Relaxed point defects in Tl4Zr2Si3O12 (R-3c)

Each is one defect in a periodic cell, named by the atoms that it adds and removes. Nearby atoms may have rearranged, and its site needn't be the most stable one. Unless it was free, the lattice is the bulk crystal's, which may come from another functional.

O in place of one Tl atom (O49Si12Tl15Zr8, charge -3), loosely relaxed in r2SCAN:
84
Lattice="-9.4988 0 0 -4.7494 -8.2262 0 -4.7494 -2.7421 15.7082" pbc="T T T"
Tl -4.936 -8.203 0.126
Zr -4.742 -2.694 0.385
O -8.414 -6.84 0.749
O -11.287 -5.594 0.674
O -8.82 -3.782 0.676
O -6.536 -2.802 1.556
O -3.773 -4.107 1.701
O -3.958 -1.1 1.675
Tl -11.136 -8.279 1.903
Si -8.13 -2.977 1.934
Si -8.097 -7.836 2.035
Si -12.275 -5.39 1.969
O -13.27 -6.674 2.197
Tl -6.175 -5.373 2.192
O -8.66 -1.437 2.179
O -6.488 -8.016 2.348
Tl -11.222 -2.502 2.29
O -8.455 -3.928 3.234
O -8.808 -7.072 3.3
O -11.263 -5.267 3.252
Zr -14.106 -8.125 3.63
Tl -5.028 -2.634 4.055
Zr -9.501 -5.381 4.357
O -2.782 -2.192 4.442
O -12.264 -8.308 4.566
O -5.352 -6.465 4.666
O -10.068 -1.334 4.679
O -10.339 -3.813 5.527
O -7.703 -5.501 5.552
O -10.389 -6.837 5.717
Si -11.13 -2.322 5.657
Si -11.386 -8.128 5.931
Si -6.117 -5.705 5.907
Tl -7.995 -2.763 6.028
Tl -8.098 -8.134 6.053
Tl -12.494 -5.226 6.096
O -5.496 -4.226 6.255
O -5.68 -1.19 6.304
O -2.931 -2.705 6.769
O -10.326 -1.442 7.023
O -12.5 -7.961 7.144
O -5.824 -6.681 7.203
Zr -4.776 -2.718 7.628
Zr -14.313 -8.212 8.139
O -6.631 -2.925 8.593
O -8.894 -9.292 8.709
O -13.42 -4.222 8.767
Tl -10.973 -2.907 9.123
O -13.34 -9.629 9.522
O -16.023 -8.372 9.541
Tl -11.157 -7.982 9.625
O -13.56 -6.701 9.675
Tl -6.551 -5.575 9.65
Si -8.113 -8.545 9.93
Si -7.609 -2.681 9.873
Si -12.966 -5.2 9.993
O -11.346 -5.35 10.212
O -8.587 -3.955 10.211
O -8.73 -7.057 10.25
O -6.561 -2.439 11.129
O -8.352 -9.558 11.201
O -13.627 -4.453 11.296
Zr -9.564 -5.41 11.432
Tl -14.368 -8.303 11.679
Zr -4.771 -2.706 12.188
O -10.616 -6.859 12.512
O -7.753 -5.615 12.481
O -10.285 -3.771 12.49
O -10.305 -9.354 13.46
O -5.768 -4.122 13.515
O -12.56 -2.804 13.546
Tl -7.9 -2.564 13.639
Tl -7.863 -8.3 13.816
Si -10.915 -7.854 13.775
Si -6.736 -5.436 13.755
Si -10.943 -3.015 13.786
Tl -12.85 -5.441 13.85
O -15.233 -6.716 14.023
O -15.073 -9.749 14.106
O -12.522 -8.08 14.068
O -7.75 -5.234 15.027
O -10.568 -4 15.041
O -10.206 -7.117 15.061
Zr -14.24 -8.177 15.395

O in place of one Tl atom (O49Si12Tl15Zr8, charge -2, atomic moments summing to 0.8 μB), loosely relaxed in r2SCAN:
84
Lattice="-9.4988 0 0 -4.7494 -8.2262 0 -4.7494 -2.7421 15.7082" pbc="T T T"
Tl -4.865 -8.161 0.047
Zr -4.733 -2.67 0.371
O -8.451 -6.872 0.746
O -11.319 -5.64 0.656
O -8.904 -3.797 0.723
O -6.582 -2.792 1.556
O -3.709 -4.056 1.724
O -3.967 -1.13 1.733
Tl -11.168 -8.3 1.928
Si -8.116 -7.844 2.033
Si -12.256 -5.38 1.972
Tl -6.183 -5.4 1.99
Si -8.169 -3 1.952
O -8.796 -1.497 2.217
O -6.504 -8.064 2.329
O -13.263 -6.642 2.256
Tl -11.295 -2.449 2.425
O -11.208 -5.214 3.219
O -8.801 -7.086 3.308
O -8.412 -3.956 3.262
Zr -14.147 -8.082 3.64
Tl -5.147 -2.712 4.051
Zr -9.474 -5.387 4.372
O -2.739 -2.544 4.386
O -12.318 -8.334 4.572
O -5.382 -6.425 4.631
O -10.237 -1.245 4.707
O -7.717 -5.523 5.594
O -10.27 -3.824 5.569
O -10.409 -6.854 5.679
Si -11.087 -2.359 5.693
Si -11.401 -8.141 5.92
Si -6.124 -5.71 5.913
Tl -8.101 -8.148 5.961
Tl -12.503 -5.216 6.02
Tl -7.974 -2.785 6.111
O -5.507 -4.234 6.275
O -5.686 -1.201 6.28
O -2.946 -2.635 6.696
O -12.492 -7.958 7.143
O -10.254 -1.518 7.058
O -5.826 -6.726 7.17
Zr -4.777 -2.699 7.635
Zr -14.297 -8.222 8.14
O -6.621 -2.895 8.597
O -8.882 -9.267 8.687
O -13.387 -4.187 8.754
Tl -10.945 -2.899 9.185
O -16.008 -8.368 9.534
O -13.326 -9.612 9.552
Tl -11.144 -7.956 9.615
O -13.557 -6.679 9.642
Tl -6.556 -5.578 9.6
Si -8.099 -8.541 9.922
Si -7.596 -2.666 9.887
Si -12.956 -5.186 9.978
O -11.337 -5.342 10.217
O -8.57 -3.943 10.224
O -8.708 -7.058 10.279
O -6.537 -2.434 11.132
O -8.34 -9.576 11.177
O -13.632 -4.456 11.286
Zr -9.557 -5.406 11.445
Tl -14.336 -8.238 11.659
Zr -4.757 -2.712 12.174
O -10.609 -6.851 12.533
O -7.755 -5.574 12.523
O -10.29 -3.776 12.497
O -10.285 -9.348 13.482
O -5.752 -4.096 13.541
O -12.558 -2.801 13.558
Tl -7.898 -2.534 13.571
Tl -7.839 -8.275 13.665
Si -10.898 -7.85 13.794
Si -6.725 -5.406 13.787
Si -10.939 -3.007 13.784
Tl -12.847 -5.444 13.855
O -15.232 -6.694 14.05
O -15.069 -9.739 14.089
O -12.499 -8.067 14.122
O -10.167 -7.104 15.073
O -7.719 -5.187 15.076
O -10.547 -3.979 15.052
Zr -14.274 -8.188 15.384

Zr in place of one O atom (O47Si12Tl16Zr9, charge +2), relaxed in r2SCAN:
84
Lattice="-9.4988 0 0 -4.7494 -8.2262 0 -4.7494 -2.7421 15.7082" pbc="T T T"
Zr -4.846 -2.715 0.252
O -8.278 -6.888 0.58
O -8.71 -3.775 0.575
O -11.103 -5.485 0.814
O -3.793 -4.091 1.523
Tl -11.188 -2.622 1.493
O -3.989 -1.132 1.526
O -6.505 -2.848 1.706
Tl -11.263 -8.207 1.832
Si -12.446 -5.507 1.8
Si -8.096 -7.891 1.858
Tl -6.069 -5.482 1.929
Si -8.118 -3.056 1.908
O -8.755 -1.557 2.23
O -6.545 -8.089 2.403
O -8.932 -7.114 3.052
O -8.584 -4.05 3.141
O -11.691 -5.304 3.334
Zr -14.31 -8.472 3.576
Tl -4.915 -2.292 3.702
Zr -9.418 -5.562 4.164
O -12.519 -8.693 4.527
O -4.826 -6.393 4.508
O -10.663 -1.496 4.631
Zr -12.807 -4.733 5.011
O -7.472 -5.736 5.138
O -10.557 -7.07 5.362
O -10.561 -4.06 5.382
Si -5.927 -5.912 5.673
Si -11.524 -8.344 5.776
Si -10.953 -2.522 5.876
Tl -8.175 -8.266 5.961
Tl -7.861 -3.012 5.972
O -5.21 -4.461 6.072
O -3.081 -2.855 6.08
O -5.828 -1.401 6.207
O -5.82 -6.998 6.874
O -12.542 -8.082 7.041
O -10.265 -1.832 7.16
Tl -11.378 -5.761 7.438
Zr -4.818 -2.756 7.594
Tl -8.417 -5.601 8.027
Zr -14.283 -8.259 8.158
O -8.87 -9.309 8.491
O -6.607 -3.082 8.473
O -13.241 -4.068 8.691
O -13.299 -9.715 9.405
O -16.064 -8.319 9.371
O -13.512 -6.62 9.387
Si -8.15 -8.54 9.774
Si -7.59 -2.773 9.771
Si -12.945 -5.147 9.906
Tl -10.952 -2.731 9.858
Tl -11.225 -8.073 9.998
O -8.792 -7.053 10.089
O -8.572 -4.054 10.106
Tl -6.368 -5.705 10.313
O -11.362 -5.339 10.278
O -8.45 -9.526 11.047
O -6.551 -2.533 11.013
O -13.666 -4.448 11.188
Zr -9.607 -5.443 11.477
Tl -14.321 -8.313 11.838
Zr -4.794 -2.696 12.122
O -10.588 -6.919 12.467
O -7.779 -5.704 12.45
O -10.266 -3.799 12.508
O -10.34 -9.396 13.425
O -5.789 -4.159 13.421
O -12.582 -2.781 13.436
Tl -7.904 -2.609 13.643
Si -10.972 -7.904 13.717
Si -6.744 -5.463 13.71
Tl -12.882 -5.437 13.738
Si -10.985 -3.003 13.76
Tl -7.903 -8.312 13.884
O -12.588 -8.1 13.912
O -15.258 -6.746 14.015
O -15.104 -9.74 14.074
O -7.81 -5.246 14.943
O -10.341 -7.136 15.023
O -10.711 -3.984 15.047
Zr -14.205 -8.196 15.344
Tl -9.538 -10.805 15.701

Zr in place of one O atom (O47Si12Tl16Zr9, charge +4), loosely relaxed in r2SCAN:
84
Lattice="-9.4988 0 0 -4.7494 -8.2262 0 -4.7494 -2.7421 15.7082" pbc="T T T"
Zr -4.846 -2.661 0.271
O -8.731 -3.774 0.595
O -8.431 -6.906 0.757
O -11.148 -5.353 0.893
Tl -11.309 -8.137 1.482
Tl -6.122 -5.618 1.624
Tl -11.139 -2.621 1.58
O -3.998 -1.194 1.608
O -6.476 -2.92 1.687
Si -8.091 -3.129 1.943
Si -8.132 -7.936 2.003
Si -12.357 -5.615 1.969
O -3.812 -4.189 2.294
O -8.669 -1.601 2.286
O -6.547 -8.119 2.457
O -8.518 -4.157 3.151
O -8.984 -7.295 3.256
Zr -14.205 -8.448 3.545
O -11.593 -5.43 3.542
Tl -5.305 -1.863 3.684
Zr -9.432 -5.602 4.308
O -4.927 -6.233 4.381
Zr -3.694 -4.431 4.389
O -12.347 -8.53 4.51
O -10.425 -1.525 4.601
O -7.517 -5.707 5.31
O -10.199 -4.043 5.549
O -10.428 -7.009 5.647
Si -5.935 -5.842 5.678
O -3.007 -2.899 5.664
Si -10.862 -2.569 5.795
Si -11.44 -8.284 5.867
Tl -7.833 -2.969 5.867
O -5.241 -4.339 5.957
Tl -8.008 -8.273 6.056
O -5.733 -1.341 6.249
O -5.651 -6.902 6.865
Tl -12.282 -5.658 6.984
O -12.529 -8.143 7.084
O -10.417 -1.787 7.151
Zr -4.863 -2.714 7.578
Tl -9.099 -5.513 7.993
Zr -14.319 -8.343 8.154
O -8.875 -9.315 8.515
O -6.603 -3.116 8.452
O -13.22 -4.045 8.657
O -13.471 -6.612 9.337
O -13.299 -9.752 9.391
O -16.064 -8.305 9.384
Si -8.152 -8.539 9.785
Si -7.583 -2.805 9.757
Si -12.875 -5.152 9.857
Tl -11.246 -8.101 10.045
Tl -10.957 -2.723 9.955
O -8.789 -7.055 10.108
O -11.256 -5.366 10.069
O -8.556 -4.08 10.109
Tl -6.383 -5.691 10.155
O -6.523 -2.575 10.99
O -8.443 -9.536 11.059
O -13.558 -4.466 11.169
Zr -9.56 -5.475 11.48
Tl -14.265 -8.246 11.837
Zr -4.771 -2.745 12.088
O -10.6 -6.918 12.494
O -7.766 -5.677 12.486
O -10.273 -3.809 12.472
O -10.295 -9.419 13.439
O -5.779 -4.165 13.466
O -12.578 -2.826 13.462
Tl -7.893 -2.592 13.539
Tl -7.854 -8.331 13.634
Tl -12.862 -5.497 13.709
Si -10.972 -3.026 13.731
Si -10.9 -7.919 13.762
Si -6.731 -5.481 13.757
O -15.232 -6.761 14.041
O -15.102 -9.782 14.137
O -12.502 -8.13 14.071
O -10.166 -7.149 15.036
O -7.769 -5.304 15.033
O -10.659 -4.052 15.001
Zr -14.206 -8.203 15.38
Tl -4.839 -2.718 15.573

Zr in place of one O atom (O47Si12Tl16Zr9, charge +6), loosely relaxed in r2SCAN:
84
Lattice="-9.4988 0 0 -4.7494 -8.2262 0 -4.7494 -2.7421 15.7082" pbc="T T T"
Zr -4.925 -2.606 0.237
O -8.832 -3.803 0.633
O -8.456 -6.891 0.729
O -11.259 -5.495 0.76
Tl -11.399 -7.98 1.52
Tl -6.152 -5.624 1.54
Tl -1.708 -2.251 1.644
O -4.144 -1.164 1.623
O -6.547 -2.905 1.651
Si -8.219 -7.919 1.972
Si -11.797 -4.668 1.979
Si -8.15 -3.162 1.953
O -6.612 -8.283 2.346
O -3.855 -4.22 2.268
O -8.817 -1.658 2.292
O -8.488 -4.175 3.191
O -8.979 -7.274 3.258
O -11.428 -5.179 3.49
Zr -14.214 -8.557 3.676
Tl -5.36 -1.966 3.694
O -4.95 -6.322 4.352
Zr -9.367 -5.606 4.379
Zr -3.765 -4.497 4.418
O -12.379 -8.616 4.523
O -10.488 -1.639 4.626
O -7.515 -5.775 5.34
O -10.473 -7.048 5.588
Si -5.943 -5.929 5.684
O -10.181 -4.112 5.667
O -3.035 -3.007 5.69
Si -11.432 -8.343 5.872
O -5.249 -4.426 5.939
Si -10.893 -2.667 5.861
Tl -8.022 -8.34 6.036
Tl -7.835 -3.026 6.077
O -5.716 -1.397 6.224
O -5.633 -7.002 6.835
Tl -12.354 -5.755 6.964
O -12.515 -8.214 7.088
O -10.455 -1.823 7.175
Zr -4.812 -2.729 7.599
Tl -9.153 -5.595 8.05
Zr -14.318 -8.403 8.159
O -8.863 -9.296 8.485
O -6.546 -3.145 8.484
O -13.147 -4.06 8.636
O -13.448 -6.614 9.298
O -13.284 -9.788 9.38
O -16.043 -8.325 9.385
Si -8.135 -8.546 9.771
Si -12.844 -5.168 9.846
Si -7.566 -2.835 9.759
Tl -11.225 -8.11 10.026
Tl -10.941 -2.74 10.004
O -11.229 -5.378 10.085
O -8.533 -4.113 10.112
O -8.751 -7.072 10.161
Tl -6.366 -5.723 10.228
O -8.447 -9.58 11.009
O -6.529 -2.582 11.007
O -13.548 -4.472 11.148
Zr -9.545 -5.471 11.508
Tl -14.204 -8.238 11.74
Zr -4.766 -2.753 12.037
O -10.589 -6.93 12.487
O -10.292 -3.83 12.513
O -7.795 -5.578 12.596
Tl -7.792 -8.277 13.369
Tl -7.91 -2.571 13.419
O -10.248 -9.416 13.459
O -5.753 -4.11 13.536
O -12.598 -2.803 13.451
Tl -12.847 -5.491 13.62
Si -10.992 -2.987 13.727
Si -10.857 -7.916 13.762
Si -6.725 -5.418 13.839
O -15.103 -9.749 14.102
O -12.458 -8.119 14.1
O -15.24 -6.717 14.072
O -10.135 -7.122 15.032
O -10.735 -3.955 15.053
O -7.712 -5.188 15.163
Zr -14.184 -8.178 15.271
Tl -9.522 -10.885 15.4

Zr in place of one O atom (O47Si12Tl16Zr9, charge -2, atomic moments summing to 1.1 μB), loosely relaxed in r2SCAN:
84
Lattice="-9.4988 0 0 -4.7494 -8.2262 0 -4.7494 -2.7421 15.7082" pbc="T T T"
Tl -13.93 -8.086 0.105
Zr -4.771 -2.741 0.256
O -8.847 -3.74 0.528
O -8.31 -6.88 0.576
O -11.12 -5.614 0.691
O -3.771 -4.306 1.506
O -6.56 -2.885 1.494
O -3.972 -1.124 1.471
Si -12.416 -5.755 1.712
Si -8.152 -3.085 1.845
Si -8.105 -7.877 1.854
Tl -6.094 -5.458 1.952
Tl -11.344 -2.706 2.158
Tl -11.154 -8.46 2.282
O -6.544 -8.111 2.33
O -8.756 -1.62 2.316
O -8.553 -4.139 3.045
O -8.88 -7.073 3.067
O -11.555 -5.422 3.235
Zr -14.322 -8.339 3.56
Tl -4.896 -2.388 3.815
Zr -9.59 -5.514 4.171
Zr -3.926 -5.1 4.3
O -12.556 -8.397 4.609
O -5.388 -6.589 4.738
O -10.608 -1.371 4.707
O -7.763 -5.65 5.438
O -10.261 -3.878 5.407
Tl -7.67 -2.959 5.372
O -10.497 -7.002 5.46
Tl -8.207 -8.346 5.574
Si -11.515 -8.231 5.871
Si -10.865 -2.439 5.931
Si -6.228 -5.872 5.975
O -5.406 -4.455 6.151
O -5.81 -1.26 6.349
O -2.932 -2.655 6.369
Tl -11.951 -5.326 6.906
O -12.565 -7.98 7.11
O -5.978 -6.873 7.225
O -10.082 -1.725 7.179
Zr -4.777 -2.728 7.562
Tl -9.026 -5.433 7.867
Zr -14.29 -8.255 8.206
O -6.567 -2.971 8.533
O -8.787 -9.348 8.582
O -13.348 -4.122 8.754
Tl -11.116 -7.962 9.438
O -13.251 -9.634 9.529
O -15.99 -8.381 9.54
O -13.491 -6.663 9.515
Tl -10.905 -2.839 9.61
Si -7.542 -2.711 9.827
Si -8.093 -8.582 9.863
Tl -6.448 -5.637 9.88
Si -12.92 -5.181 9.951
O -8.718 -7.092 10.173
O -8.544 -3.977 10.163
O -11.322 -5.362 10.276
O -8.384 -9.582 11.123
O -6.507 -2.488 11.078
O -13.613 -4.482 11.248
Zr -9.543 -5.485 11.463
Tl -14.203 -8.281 11.75
Zr -4.771 -2.743 12.156
O -10.556 -6.955 12.434
O -7.735 -5.683 12.445
O -10.219 -3.809 12.436
O -10.282 -9.422 13.448
O -5.741 -4.195 13.439
O -12.504 -2.826 13.447
Si -10.909 -7.925 13.7
Si -6.697 -5.501 13.706
Si -10.897 -3.036 13.709
Tl -7.851 -8.352 13.78
Tl -12.832 -5.444 13.794
Tl -7.816 -2.64 13.836
O -12.516 -8.122 13.936
O -15.203 -6.793 13.927
O -15.029 -9.768 13.997
O -10.248 -7.133 14.97
O -7.713 -5.348 14.983
O -10.55 -4.033 14.962
Zr -14.218 -8.206 15.296

Zr in place of one O atom (O47Si12Tl16Zr9, charge -4), loosely relaxed in r2SCAN:
84
Lattice="-9.4988 0 0 -4.7494 -8.2262 0 -4.7494 -2.7421 15.7082" pbc="T T T"
Tl -5.137 -7.989 0.157
Zr -4.746 -2.722 0.265
O -8.825 -3.755 0.539
O -11.131 -5.505 0.602
O -8.488 -6.852 0.679
Tl -11.478 -8.272 1.52
O -3.719 -4.145 1.548
O -6.543 -2.87 1.493
O -4.044 -1.123 1.458
Si -12.236 -5.499 1.777
Si -8.228 -7.888 1.928
Tl -6.088 -5.528 1.945
Si -8.125 -3.101 1.859
Tl -11.332 -2.531 2.301
O -8.758 -1.649 2.293
O -6.696 -8.11 2.503
O -9.027 -7.125 3.134
O -8.477 -4.164 3.062
O -11.3 -5.141 3.202
Zr -14.264 -8.343 3.568
Zr -3.974 -5.5 3.948
Tl -4.813 -2.65 3.882
Zr -9.557 -5.513 4.229
O -12.415 -8.515 4.515
O -10.515 -1.443 4.789
O -5.403 -6.712 4.87
Tl -8.164 -8.419 5.404
Tl -7.638 -2.995 5.376
O -10.509 -7 5.509
O -7.733 -5.669 5.49
O -10.202 -3.925 5.58
Si -11.492 -8.276 5.832
Si -10.835 -2.472 6.014
Si -6.205 -5.881 6.054
O -5.768 -1.28 6.33
O -5.511 -4.44 6.401
O -2.915 -2.667 6.418
Tl -12.135 -5.36 6.735
O -12.608 -8.07 7.037
O -5.992 -6.9 7.31
O -10.096 -1.774 7.3
Zr -4.765 -2.73 7.567
Tl -9.178 -5.387 7.819
Zr -14.279 -8.277 8.222
O -8.752 -9.325 8.583
O -6.549 -2.881 8.575
O -13.305 -4.099 8.771
Tl -11.07 -7.904 9.261
O -13.468 -6.66 9.507
O -13.229 -9.589 9.586
O -15.964 -8.372 9.601
Tl -6.454 -5.602 9.726
Tl -10.914 -2.811 9.73
Si -8.075 -8.574 9.871
Si -12.888 -5.182 9.936
Si -7.525 -2.671 9.865
O -8.711 -7.089 10.169
O -11.288 -5.363 10.24
O -8.526 -3.944 10.172
O -8.376 -9.579 11.121
O -6.487 -2.475 11.108
O -13.575 -4.494 11.243
Zr -9.506 -5.485 11.431
Tl -14.17 -8.29 11.759
Zr -4.749 -2.745 12.142
O -10.572 -6.914 12.42
O -7.717 -5.711 12.4
O -10.203 -3.809 12.394
O -10.245 -9.382 13.389
O -5.725 -4.231 13.393
O -12.481 -2.849 13.391
Si -10.871 -7.896 13.682
Si -6.694 -5.529 13.663
Si -10.873 -3.033 13.663
Tl -12.825 -5.406 13.807
O -15.197 -6.81 13.901
O -15.029 -9.766 13.988
Tl -7.85 -8.453 13.993
O -12.469 -8.111 13.969
Tl -7.737 -2.649 14.011
O -7.718 -5.369 14.932
O -10.527 -4.041 14.905
O -10.201 -7.126 14.956
Zr -14.165 -8.178 15.261

Zr in place of one O atom (O47Si12Tl16Zr9, charge +3, atomic moments summing to 0.6 μB), relaxed in r2SCAN:
84
Lattice="-9.4988 0 0 -4.7494 -8.2262 0 -4.7494 -2.7421 15.7082" pbc="T T T"
Zr -4.868 -2.648 0.252
O -8.738 -3.772 0.577
O -8.395 -6.92 0.669
O -11.153 -5.392 0.843
Tl -11.302 -8.167 1.614
Tl -11.163 -2.646 1.587
O -3.979 -1.193 1.568
Tl -6.098 -5.576 1.698
O -6.482 -2.907 1.663
Si -8.112 -7.93 1.931
Si -8.099 -3.114 1.918
Si -12.329 -5.612 1.976
O -3.768 -4.226 2.294
O -8.681 -1.594 2.278
O -6.535 -8.121 2.4
O -8.503 -4.139 3.131
O -8.939 -7.241 3.171
O -11.5 -5.44 3.486
Zr -14.237 -8.438 3.551
Tl -5.223 -1.942 3.686
Zr -9.452 -5.609 4.245
O -4.941 -6.29 4.424
Zr -3.659 -4.495 4.509
O -12.439 -8.523 4.553
O -10.508 -1.518 4.583
O -7.512 -5.716 5.273
O -10.164 -4.008 5.519
O -10.434 -7.03 5.566
Si -5.947 -5.874 5.702
Tl -7.792 -2.985 5.68
O -2.991 -2.935 5.804
Si -10.851 -2.55 5.816
Si -11.483 -8.263 5.87
Tl -8.061 -8.313 5.977
O -5.226 -4.399 6.027
O -5.791 -1.322 6.296
O -5.761 -6.929 6.906
O -12.54 -8.02 7.097
O -10.351 -1.759 7.141
Tl -11.739 -5.511 7.194
Zr -4.887 -2.746 7.587
Tl -8.7 -5.535 7.962
Zr -14.308 -8.278 8.158
O -8.843 -9.34 8.505
O -6.644 -3.103 8.464
O -13.328 -4.083 8.707
O -13.318 -9.723 9.419
O -16.057 -8.313 9.425
O -13.54 -6.648 9.438
Si -8.15 -8.554 9.787
Tl -10.979 -2.758 9.795
Si -7.613 -2.784 9.771
Tl -11.225 -8.08 9.883
Si -12.954 -5.173 9.906
O -8.795 -7.066 10.102
O -8.595 -4.061 10.105
Tl -6.406 -5.685 10.234
O -11.346 -5.372 10.186
O -6.56 -2.55 11.008
O -8.458 -9.549 11.059
O -13.643 -4.476 11.212
Zr -9.61 -5.468 11.467
Tl -14.246 -8.311 11.787
Zr -4.808 -2.728 12.104
O -10.595 -6.933 12.487
O -7.79 -5.662 12.481
O -10.291 -3.793 12.458
O -10.312 -9.421 13.457
O -5.8 -4.157 13.481
O -12.597 -2.818 13.455
Tl -7.866 -8.318 13.616
Tl -7.911 -2.598 13.617
Tl -12.884 -5.488 13.693
Si -6.749 -5.477 13.749
Si -10.991 -3.014 13.717
Si -10.917 -7.917 13.759
O -12.522 -8.119 14.035
O -15.245 -6.755 14.02
O -15.121 -9.769 14.106
O -10.198 -7.146 15.037
O -7.788 -5.322 15.025
O -10.67 -4.033 14.989
Zr -14.224 -8.2 15.351
Tl -9.543 -10.912 15.61

Zr in place of one O atom (O47Si12Tl16Zr9, charge +1, atomic moments summing to 0.5 μB), loosely relaxed in r2SCAN:
84
Lattice="-9.4988 0 0 -4.7494 -8.2262 0 -4.7494 -2.7421 15.7082" pbc="T T T"
Tl -4.731 -8.107 0.039
Zr -4.839 -2.709 0.258
O -8.298 -6.902 0.554
O -8.761 -3.783 0.592
O -11.124 -5.542 0.774
O -3.825 -4.175 1.478
O -3.99 -1.135 1.531
O -6.521 -2.851 1.665
Tl -11.246 -2.7 1.728
Si -8.097 -7.89 1.838
Si -12.46 -5.583 1.771
Tl -6.099 -5.473 1.884
Si -8.128 -3.062 1.908
Tl -11.249 -8.261 2.017
O -6.537 -8.088 2.343
O -8.768 -1.57 2.256
O -8.9 -7.099 3.043
O -8.555 -4.06 3.148
O -11.698 -5.377 3.297
Zr -14.335 -8.434 3.574
Tl -4.874 -2.248 3.757
Zr -9.403 -5.569 4.185
O -4.851 -6.372 4.431
O -12.596 -8.674 4.604
O -10.756 -1.383 4.631
Zr -12.792 -4.716 4.952
O -7.453 -5.749 5.136
O -10.611 -3.964 5.244
O -10.57 -7.071 5.343
Si -5.901 -5.917 5.645
Si -11.541 -8.321 5.807
Si -10.989 -2.459 5.847
Tl -7.871 -3.017 5.923
Tl -8.205 -8.218 6.065
O -5.198 -4.466 6.052
O -3.088 -2.783 6.167
O -5.851 -1.384 6.234
O -5.75 -7.03 6.814
O -12.497 -8.021 7.103
O -10.202 -1.827 7.108
Tl -11.273 -5.586 7.369
Zr -4.817 -2.763 7.586
Tl -8.242 -5.579 8.034
Zr -14.262 -8.249 8.151
O -8.886 -9.325 8.531
O -6.619 -3.072 8.466
O -13.288 -4.08 8.7
O -13.299 -9.724 9.412
O -16.061 -8.34 9.352
O -13.539 -6.632 9.405
Si -8.138 -8.557 9.796
Tl -10.936 -2.763 9.772
Si -7.577 -2.773 9.777
Tl -11.21 -8.071 9.89
Si -12.955 -5.16 9.897
O -8.774 -7.074 10.128
O -8.549 -4.052 10.141
O -11.363 -5.363 10.219
Tl -6.363 -5.774 10.417
O -6.522 -2.518 11.002
O -8.403 -9.549 11.07
O -13.625 -4.444 11.198
Zr -9.619 -5.454 11.459
Tl -14.313 -8.316 11.818
Zr -4.781 -2.706 12.13
O -10.642 -6.93 12.417
O -7.865 -5.695 12.538
O -10.305 -3.797 12.466
O -10.343 -9.392 13.415
O -5.804 -4.176 13.403
O -12.587 -2.789 13.457
Tl -7.902 -2.614 13.629
Si -10.982 -7.9 13.687
Si -6.762 -5.465 13.745
Si -10.981 -3.006 13.741
Tl -12.89 -5.437 13.772
Tl -7.919 -8.319 13.931
O -12.594 -8.101 13.912
O -15.103 -9.739 14.037
O -15.275 -6.758 14.009
O -10.343 -7.101 14.972
O -7.757 -5.239 15.028
O -10.668 -3.982 15.02
Zr -14.224 -8.204 15.327

Zr in place of one O atom (O47Si12Tl16Zr9, charge +5, atomic moments summing to 0.6 μB), loosely relaxed in r2SCAN:
84
Lattice="-9.4988 0 0 -4.7494 -8.2262 0 -4.7494 -2.7421 15.7082" pbc="T T T"
Zr -4.927 -2.611 0.252
O -8.764 -3.824 0.647
O -8.357 -6.844 0.767
O -11.19 -5.472 0.856
Tl -1.474 -2.129 1.043
Tl -11.413 -7.924 1.6
Tl -6.052 -5.62 1.612
O -4.044 -1.137 1.552
O -6.5 -2.942 1.723
Si -8.155 -7.904 2.001
Si -11.676 -4.48 2.005
Si -8.108 -3.188 1.992
O -3.771 -4.081 2.298
O -8.759 -1.696 2.35
O -6.592 -8.157 2.527
O -9.049 -7.299 3.238
O -8.475 -4.227 3.201
O -11.392 -5.07 3.54
Zr -14.29 -8.604 3.645
Tl -5.248 -1.854 3.67
O -4.901 -6.291 4.366
Zr -9.372 -5.636 4.397
Zr -3.749 -4.495 4.393
O -12.422 -8.586 4.545
O -10.485 -1.697 4.653
O -7.487 -5.792 5.321
O -10.486 -7.052 5.594
Si -5.912 -5.918 5.682
O -10.136 -4.139 5.744
O -3.017 -3.034 5.739
Si -11.466 -8.339 5.874
Tl -7.803 -3.01 5.883
Si -10.875 -2.697 5.902
O -5.244 -4.411 5.961
Tl -8.002 -8.363 6.056
O -5.728 -1.38 6.233
O -5.632 -6.999 6.838
Tl -12.262 -5.706 7.016
O -12.523 -8.209 7.117
O -10.453 -1.839 7.214
Zr -4.86 -2.749 7.587
Tl -9.068 -5.6 8
Zr -14.32 -8.397 8.176
O -6.624 -3.114 8.443
O -8.861 -9.34 8.495
O -13.251 -4.09 8.678
O -13.32 -9.767 9.431
O -16.067 -8.333 9.409
O -13.485 -6.663 9.366
Si -8.16 -8.569 9.783
Si -7.606 -2.829 9.752
Si -12.897 -5.197 9.875
Tl -11.236 -8.131 10.016
Tl -6.41 -5.695 10.032
Tl -10.978 -2.756 9.988
O -8.798 -7.093 10.128
O -11.277 -5.393 10.085
O -8.594 -4.095 10.092
O -8.481 -9.581 11.038
O -6.541 -2.61 10.984
O -13.592 -4.521 11.188
Zr -9.572 -5.49 11.47
Tl -14.279 -8.225 11.76
Zr -4.799 -2.785 12.061
O -7.717 -5.681 12.384
O -10.587 -6.938 12.495
O -10.283 -3.865 12.553
O -12.601 -2.818 13.442
Tl -7.917 -2.577 13.439
O -10.292 -9.429 13.474
Tl -7.839 -8.306 13.462
O -5.809 -4.139 13.475
Tl -12.882 -5.487 13.693
Si -6.766 -5.465 13.703
Si -10.899 -7.919 13.766
Si -11.002 -3.02 13.762
O -12.51 -8.126 14.047
O -15.271 -6.722 14.095
O -15.117 -9.78 14.157
O -7.905 -5.287 14.909
O -10.218 -7.137 15.056
O -10.789 -3.98 15.097
Zr -14.171 -8.208 15.311
Tl -9.434 -10.746 15.478
